Relaxed structures: Im-3m Ta(111) on Fd-3m ZrMo2(111)

4 cells of Ta(111) on 3 of ZrMo2(111), with [1-10] along [1-21]; the film is strained by −0.3% and −0.3% in the plane and +0.3% along its normal. The learned potential PET-MAD placed the film on the substrate, for up to three pairs of terminations. DFT then relaxed up to 6 Å on each side of the interface, with the rest of the substrate held and the rest of the film rigid, and the same atoms of each slab alone.

The interface (Mo36Ta52Zr18), relaxed in r2SCAN+rVV10:
106
Lattice="0 9.2921 0 -8.0472 -4.6461 0 0 0 38.4" pbc="T T F"
Zr -5.358 -3.089 7.205
Zr -8.04 1.557 7.205
Zr -2.676 1.557 7.205
Mo -5.36 -0.001 7.678
Mo -8.043 4.645 7.678
Mo -2.678 4.645 7.678
Zr -8.04 -1.548 8.144
Zr -5.357 3.098 8.144
Zr -2.675 7.745 8.144
Mo -5.361 -1.552 9.746
Mo -6.702 0.776 9.747
Mo -4.016 0.776 9.744
Mo -1.337 0.776 9.747
Mo -8.043 3.094 9.746
Mo -2.678 3.094 9.746
Mo -6.698 5.422 9.744
Mo -4.02 5.422 9.747
Mo -1.334 5.422 9.744
Zr -8.046 -1.547 11.377
Zr -2.681 -1.547 11.377
Zr -5.363 3.099 11.377
Mo -5.365 -3.097 11.904
Mo -2.682 1.549 11.904
Mo 0 6.195 11.904
Zr -5.365 0 12.457
Zr 0 0 12.457
Zr -2.682 4.646 12.457
Mo -6.705 -2.322 14.091
Mo -4.021 -2.321 14.082
Mo -8.044 0.007 14.091
Mo -2.678 0.003 14.106
Mo -6.705 2.331 14.102
Mo -4.019 2.321 14.108
Mo -1.341 2.321 14.098
Mo -5.364 4.643 14.094
Mo -1.327 6.971 14.097
Zr -5.356 0.02 15.741
Zr -2.681 4.629 15.74
Zr -0.001 0.011 15.771
Mo -5.319 3.089 16.307
Mo -0.002 3.094 16.268
Mo -2.652 7.755 16.263
Zr -5.342 -3.081 16.761
Zr -8.039 1.561 16.834
Zr -2.687 1.529 16.886
Mo -6.702 -0.679 18.389
Mo -1.357 3.833 18.439
Mo -6.723 3.888 18.438
Mo -2.617 6.195 18.367
Mo -8.028 -3.179 18.491
Mo -3.999 -0.704 18.467
Mo -4.071 3.835 18.512
Mo -1.306 -0.734 18.609
Mo -5.367 1.59 18.622
Ta -5.207 -2.837 19.61
Ta -8.018 1.63 19.939
Ta -2.729 1.428 20.094
Ta -0.003 2.913 20.677
Ta -2.823 4.534 20.659
Ta -5.588 -0.025 20.909
Ta -2.579 7.508 20.926
Ta -6.314 4.508 21.053
Ta -0.821 0.245 21.917
Ta -4.707 2.502 21.922
Ta -4.888 -2.289 22.244
Ta -0.685 4.984 22.297
Ta -7.449 2.556 22.81
Ta -3.462 0.168 22.901
Ta -7.422 -2.228 23.168
Ta -3.545 4.835 23.161
Ta -2.091 2.542 23.541
Ta -6.125 0.211 23.905
Ta -2.089 7.175 23.909
Ta -6.205 4.695 23.975
Ta -0.828 0.188 24.87
Ta -4.754 2.456 24.877
Ta -4.793 -2.142 24.995
Ta -0.771 4.817 24.965
Ta -7.471 -2.138 25.836
Ta -3.448 0.185 25.836
Ta -7.471 2.508 25.836
Ta -3.448 4.831 25.836
Ta -6.128 0.184 26.791
Ta -2.105 2.507 26.791
Ta -6.128 4.831 26.791
Ta -2.105 7.154 26.791
Ta -4.786 -2.139 27.756
Ta -0.762 0.184 27.756
Ta -4.786 2.507 27.756
Ta -0.762 4.83 27.756
Ta -7.466 -2.138 28.659
Ta -3.443 0.185 28.659
Ta -7.466 2.508 28.659
Ta -3.443 4.831 28.659
Ta -6.122 0.181 29.77
Ta -2.099 2.504 29.77
Ta -6.122 4.827 29.77
Ta -2.099 7.15 29.77
Ta -4.782 -2.145 30.517
Ta -0.758 0.178 30.517
Ta -4.782 2.501 30.517
Ta -0.758 4.824 30.517
Ta -7.465 -2.141 31.264
Ta -3.441 0.182 31.264
Ta -7.465 2.505 31.264
Ta -3.441 4.828 31.264

The strained slab of Im-3m Ta(111) alone (Ta52), relaxed in r2SCAN+rVV10:
52
Lattice="0 9.2921 0 -8.0472 -4.6461 0 0 0 24" pbc="T T F"
Ta -7.49 -2.212 6.601
Ta -3.466 0.111 6.601
Ta -7.49 2.434 6.601
Ta -3.466 4.757 6.601
Ta -6.146 0.115 7.325
Ta -2.123 2.438 7.325
Ta -6.146 4.761 7.325
Ta -2.123 7.084 7.325
Ta -4.806 -2.21 8.1
Ta -0.782 0.113 8.1
Ta -4.806 2.436 8.1
Ta -0.782 4.759 8.1
Ta -7.479 -2.194 9.206
Ta -3.455 0.129 9.206
Ta -7.479 2.452 9.206
Ta -3.455 4.775 9.206
Ta -6.136 0.131 10.1
Ta -2.112 2.455 10.1
Ta -6.136 4.778 10.1
Ta -2.112 7.101 10.1
Ta -4.786 -2.177 11.034
Ta -0.763 0.146 11.034
Ta -4.786 2.469 11.034
Ta -0.763 4.792 11.034
Ta -7.454 -2.152 11.997
Ta -3.43 0.171 11.997
Ta -7.454 2.494 11.997
Ta -3.43 4.817 11.997
Ta -6.111 0.171 12.952
Ta -2.088 2.494 12.952
Ta -6.111 4.817 12.952
Ta -2.088 7.14 12.952
Ta -4.769 -2.153 13.916
Ta -0.745 0.17 13.916
Ta -4.769 2.493 13.916
Ta -0.745 4.816 13.916
Ta -7.449 -2.152 14.819
Ta -3.426 0.171 14.819
Ta -7.449 2.494 14.819
Ta -3.426 4.817 14.819
Ta -6.105 0.168 15.931
Ta -2.081 2.491 15.931
Ta -6.105 4.814 15.931
Ta -2.081 7.137 15.931
Ta -4.764 -2.158 16.678
Ta -0.741 0.165 16.678
Ta -4.764 2.488 16.678
Ta -0.741 4.811 16.678
Ta -7.448 -2.154 17.424
Ta -3.424 0.169 17.424
Ta -7.448 2.492 17.424
Ta -3.424 4.815 17.424

The interface (Mo36Ta52Zr18), relaxed in r2SCAN+rVV10:
106
Lattice="0 9.2921 0 -8.0472 -4.6461 0 0 0 38.4" pbc="T T F"
Mo -6.755 -3.9 7.339
Mo -5.37 -1.496 7.347
Mo -6.662 0.745 7.334
Mo -4.073 0.746 7.339
Mo -1.298 0.745 7.334
Mo -2.688 3.151 7.347
Mo -3.98 5.391 7.334
Mo -1.391 5.392 7.339
Mo -0.005 7.797 7.347
Zr -2.683 -1.547 8.791
Zr -5.366 3.099 8.791
Zr -0.001 3.099 8.791
Mo -5.365 -3.097 9.375
Mo -2.683 1.549 9.375
Mo 0 6.196 9.375
Zr -5.367 0.002 9.932
Zr -0.003 0.002 9.932
Zr -2.685 4.648 9.932
Mo -6.708 -2.323 11.526
Mo -4.023 -2.323 11.526
Mo -2.684 -0.005 11.523
Mo -6.705 2.323 11.526
Mo -4.025 2.323 11.526
Mo -1.34 2.323 11.526
Mo -5.367 4.641 11.523
Mo -0.002 4.641 11.523
Mo -1.343 6.969 11.526
Zr -5.365 0 13.168
Zr 0 0 13.168
Zr -2.682 4.646 13.168
Mo -2.681 -1.543 13.713
Mo -5.354 3.094 13.699
Mo -0.009 3.104 13.696
Zr -5.349 -3.075 14.23
Zr -8.038 1.546 14.258
Zr -2.711 1.537 14.307
Mo -0.025 1.573 15.786
Mo -6.674 3.858 15.809
Mo -6.648 -0.724 15.917
Mo -1.363 3.849 15.922
Mo -4 3.863 15.913
Mo -2.663 6.166 15.905
Mo -1.388 8.483 15.87
Mo -4.054 -0.732 16.026
Mo -5.339 1.529 16.006
Zr -5.336 -3.031 17.326
Zr -7.948 1.502 17.474
Zr -2.726 1.471 17.669
Mo -8.034 4.555 17.896
Mo -2.605 4.515 18.24
Zr -7.977 -1.744 18.35
Zr -5.523 3.533 18.485
Zr -2.438 7.5 18.645
Mo -5.619 0.035 18.794
Ta -4.818 -2.257 20.065
Ta -0.674 4.924 20.083
Ta -0.752 0.279 20.198
Ta -4.346 2.221 20.207
Ta -7.333 2.455 20.71
Ta -3.385 4.797 20.869
Ta -3.376 -0.046 20.993
Ta -7.288 -2.168 21.076
Ta -6.028 4.635 21.748
Ta -6.025 0.13 21.817
Ta -1.946 2.454 21.776
Ta -1.962 7.067 21.806
Ta -4.684 -2.25 22.824
Ta -0.643 4.774 22.831
Ta -0.644 0.1 22.866
Ta -4.645 2.398 22.855
Ta -7.335 2.428 23.716
Ta -3.309 4.747 23.744
Ta -7.365 -2.206 23.782
Ta -3.332 0.083 23.814
Ta -6.007 0.118 24.724
Ta -1.983 2.438 24.712
Ta -5.999 4.744 24.691
Ta -1.99 7.077 24.706
Ta -4.659 -2.189 25.661
Ta -0.636 0.134 25.661
Ta -4.659 2.457 25.661
Ta -0.636 4.78 25.661
Ta -7.34 -2.189 26.616
Ta -3.316 0.134 26.616
Ta -7.34 2.457 26.616
Ta -3.316 4.78 26.616
Ta -5.998 0.133 27.581
Ta -1.974 2.456 27.581
Ta -5.998 4.779 27.581
Ta -1.974 7.102 27.581
Ta -4.654 -2.189 28.484
Ta -0.631 0.134 28.484
Ta -4.654 2.457 28.484
Ta -0.631 4.78 28.484
Ta -7.334 -2.192 29.595
Ta -3.31 0.131 29.595
Ta -7.334 2.454 29.595
Ta -3.31 4.777 29.595
Ta -5.993 0.128 30.342
Ta -1.97 2.45 30.342
Ta -5.993 4.774 30.342
Ta -1.97 7.097 30.342
Ta -4.653 -2.191 31.089
Ta -0.629 0.132 31.089
Ta -4.653 2.455 31.089
Ta -0.629 4.778 31.089

The interface (Mo36Ta52Zr18), relaxed in r2SCAN+rVV10:
106
Lattice="0 9.2921 0 -8.0472 -4.6461 0 0 0 38.4" pbc="T T F"
Mo -5.369 0.011 7.177
Mo -0.004 0.011 7.177
Mo -2.686 4.657 7.177
Zr -8.042 -1.536 7.591
Zr -2.678 -1.536 7.591
Zr -5.36 3.11 7.591
Mo -6.689 -3.86 9.075
Mo -5.361 -1.561 9.076
Mo -6.715 0.787 9.08
Mo -4.007 0.786 9.075
Mo -1.35 0.787 9.08
Mo -8.044 3.085 9.076
Mo -2.679 3.085 9.076
Mo -4.032 5.433 9.08
Mo -1.325 5.433 9.075
Zr -2.682 -1.544 10.709
Zr -5.364 3.102 10.709
Zr 0.001 3.102 10.709
Mo -5.364 -3.095 11.237
Mo -8.046 1.551 11.237
Mo -2.681 1.551 11.237
Zr -5.364 0.002 11.81
Zr 0.001 0.002 11.81
Zr -2.682 4.648 11.81
Mo -6.706 -2.323 13.428
Mo -4.024 -2.323 13.428
Mo -2.682 0 13.428
Mo -6.706 2.323 13.428
Mo -4.024 2.323 13.428
Mo -1.341 2.323 13.428
Mo -5.365 4.646 13.428
Mo 0 4.646 13.428
Mo -1.341 6.969 13.428
Zr -5.357 -0.006 15.041
Zr -2.677 4.641 15.005
Zr -8.039 4.65 15.157
Mo -0.029 2.935 15.681
Mo -5.486 3.203 15.679
Mo -2.514 7.796 15.69
Zr -8.046 1.327 16.067
Zr -2.86 1.66 16.055
Zr -5.155 6.288 16.07
Mo -6.547 -1.133 17.606
Mo -3.798 -0.469 17.601
Mo -5.749 1.6 17.62
Mo -1.5 3.586 17.757
Mo -4.173 4.152 17.761
Mo -2.347 6.171 17.752
Mo -0.866 1.15 18.184
Mo -6.596 4.801 18.196
Mo -0.566 7.946 18.202
Zr -4.453 -2.481 19.216
Zr -7.952 0.469 19.204
Zr -3.653 2.007 19.204
Ta -7.041 -2.306 20.096
Ta -2.521 -0.29 20.124
Ta -6.533 2.585 20.133
Ta -2.684 4.622 20.241
Ta -5.359 -0.016 20.924
Ta -1.401 2.327 21.08
Ta -5.319 4.691 21.069
Ta -1.343 6.887 21.065
Ta 0 9.282 21.857
Ta -4.022 2.279 22.047
Ta -4.057 -2.325 22.069
Ta -8.024 0.018 22.06
Ta -6.741 -2.319 22.952
Ta -2.676 -0.037 22.97
Ta -6.684 2.354 22.967
Ta -2.69 4.635 23.024
Ta -5.377 0 23.852
Ta -1.344 2.299 23.941
Ta -5.382 4.66 23.933
Ta -1.328 6.965 23.947
Ta -8.046 -4.633 24.862
Ta -4.033 -2.319 24.894
Ta -8.04 0.019 24.891
Ta -4.017 2.325 24.879
Ta -6.691 -2.293 25.815
Ta -2.668 0.03 25.815
Ta -6.691 2.353 25.815
Ta -2.668 4.676 25.815
Ta -5.349 0.03 26.77
Ta -1.325 2.353 26.77
Ta -5.349 4.676 26.77
Ta -1.325 6.999 26.77
Ta -8.03 -4.617 27.735
Ta -4.006 -2.294 27.735
Ta -8.03 0.029 27.735
Ta -4.006 2.352 27.735
Ta -6.687 -2.292 28.637
Ta -2.663 0.03 28.637
Ta -6.687 2.353 28.637
Ta -2.663 4.677 28.637
Ta -5.342 0.027 29.749
Ta -1.319 2.35 29.749
Ta -5.342 4.673 29.749
Ta -1.319 6.996 29.749
Ta -8.025 -4.622 30.496
Ta -4.002 -2.299 30.496
Ta -8.025 0.024 30.496
Ta -4.002 2.347 30.496
Ta -6.685 -2.295 31.242
Ta -2.661 0.028 31.242
Ta -6.685 2.351 31.242
Ta -2.661 4.674 31.242
